Relaxed surfaces of KLiLu2O4 (R3m)

Miller indices refer to the conventional cell with roughly a = 3.4 Å, c = 33.1 Å. A slab's termination, or an adsorbate's site, needn't be the most stable one. Unless it was free, the lattice is the bulk crystal's, which may come from another functional.

A (0001) slab (2 K, 2 Li, 4 Lu and 8 O atoms), relaxed in r2SCAN with the first 4 atoms held:
16
Lattice="3.342 0 0 0 5.7885 0 0 0 27.041" pbc="T T F"
O 1.671 0.965 11.85
O 0 3.859 11.85
K 0 0 13.695
K 1.671 2.894 13.695
Li 0 4.01 8.664
O 1.671 3.017 9.484
O 0 5.687 9.612
Lu 0 1.88 10.587
Lu 1.671 4.835 10.784
O 0 1.981 15.603
O 1.671 4.746 15.705
Lu 1.671 0.948 16.679
Lu 0 3.886 16.92
O 0 0.11 17.844
O 1.671 2.723 18.023
Li 0 1.751 18.821

A (0001) slab (1 K, 1 Li, 2 Lu and 4 O atoms), relaxed in r2SCAN with the first 3 atoms held:
8
Lattice="3.342 0 0 -1.671 2.8943 0 0 0 24.9677" pbc="T T F"
Li 0 0 11.272
O 0 0 13.076
Lu 0 1.93 14.135
O 0 0 8.119
Lu 0 1.93 8.959
O 1.671 0.965 10.32
O 1.671 0.965 15.439
K 0 0 17.12

A (10-17) slab (5 K, 5 Li, 10 Lu and 20 O atoms), relaxed in r2SCAN with the first 10 atoms held:
40
Lattice="3.342 0 0 -1.671 13.3199 0 0 0 26.4531" pbc="T T F"
Li 0 12.618 11.189
O 0 2.319 12.769
O 0 9.607 12.96
Lu 1.671 3.721 13.064
K 1.671 7.331 13.179
Lu 1.671 11.038 13.238
O 0 5.251 13.283
O 0 12.565 13.458
Li 0 0.765 13.684
O 1.671 3.787 15.264
K 1.671 4.336 7.823
O 1.671 12.769 7.773
O 0 6.694 8.094
Li 1.671 11.02 8.109
Lu 1.671 0.686 8.165
O 0 2.299 8.295
Lu 1.671 8.002 8.352
O 0 9.619 8.477
O 1.671 0.865 10.289
Lu 0 2.307 10.508
O 1.671 8.187 10.482
K 0 5.843 10.622
Lu 0 9.671 10.675
O 1.671 3.799 10.821
O 1.671 11.151 11.08
Lu 0 5.176 15.518
O 1.671 11.054 15.526
K 0 8.871 15.616
Lu 0 12.429 15.71
O 1.671 6.728 15.789
O 0 0.697 15.91
Li 1.671 2.181 16.067
O 0 5.325 17.8
Lu 1.671 6.805 17.902
Lu 0 0.729 18.022
O 0 12.59 17.961
O 1.671 2.171 18.145
Li 0 3.563 18.243
O 0 8.207 18.196
K 1.671 10.321 18.447

A (1 0 -1 10) slab (5 K, 5 Li, 10 Lu and 20 O atoms), relaxed in r2SCAN with the first 16 atoms held:
40
Lattice="3.342 0 0 0 14.9963 0 0 0 26.0798" pbc="T T F"
O 1.671 5.826 11.616
O 1.671 8.826 11.616
Li 0 10.362 11.585
Lu 0 7.283 11.652
K 0 3.618 12.212
O 1.671 13.604 12.641
Lu 0 0.039 12.699
O 1.671 1.584 12.66
O 0 7.688 13.832
O 0 10.688 13.832
Li 1.671 12.224 13.801
Lu 1.671 9.145 13.868
K 1.671 5.48 14.427
O 0 0.47 14.857
Lu 1.671 1.901 14.914
O 0 3.446 14.876
K 0 14.51 7.656
O 1.671 9.878 8.234
O 1.671 12.777 8.203
Lu 0 11.128 8.404
Li 1.671 8.294 9.098
O 0 6.9 9.437
O 0 3.962 9.504
Lu 1.671 5.35 9.546
K 1.671 1.83 9.968
O 0 11.746 10.43
O 0 14.715 10.362
Lu 1.671 13.177 10.475
Li 0 13.992 15.937
O 1.671 9.481 16.039
O 1.671 12.508 15.958
Lu 0 10.891 16.134
Lu 0 3.87 16.987
O 1.671 5.277 17.039
K 0 7.465 17.038
O 1.671 2.393 17.084
Li 1.671 0.705 17.837
O 0 14.404 17.922
Lu 1.671 12.898 18.073
O 0 11.547 18.172

A (0001) slab (3 K, 3 Li, 6 Lu and 12 O atoms), relaxed in r2SCAN with the first 9 atoms held:
24
Lattice="5.7885 0 0 2.8943 5.013 0 0 0 27.041" pbc="T T F"
O 0 0 12.15
O 2.894 1.671 12.15
O 5.789 3.342 12.15
Li 1.93 0 13.346
Li 4.824 1.671 13.346
Li 1.93 3.342 13.346
O 1.93 0 15.149
O 4.824 1.671 15.149
O 1.93 3.342 15.149
K 0 0 8.085
O 1.886 0 9.876
O 4.845 1.634 9.876
O 1.951 3.379 9.876
Lu 0.975 1.689 10.909
Lu 3.87 3.323 10.908
Lu 6.731 5.012 10.908
Lu 0.971 1.682 16.179
Lu 3.845 3.342 16.179
Lu 6.76 5.001 16.179
O 0.022 0.038 17.409
O 2.916 1.633 17.409
O 5.744 3.342 17.409
K 1.93 0 19.037
K 4.824 1.671 19.037
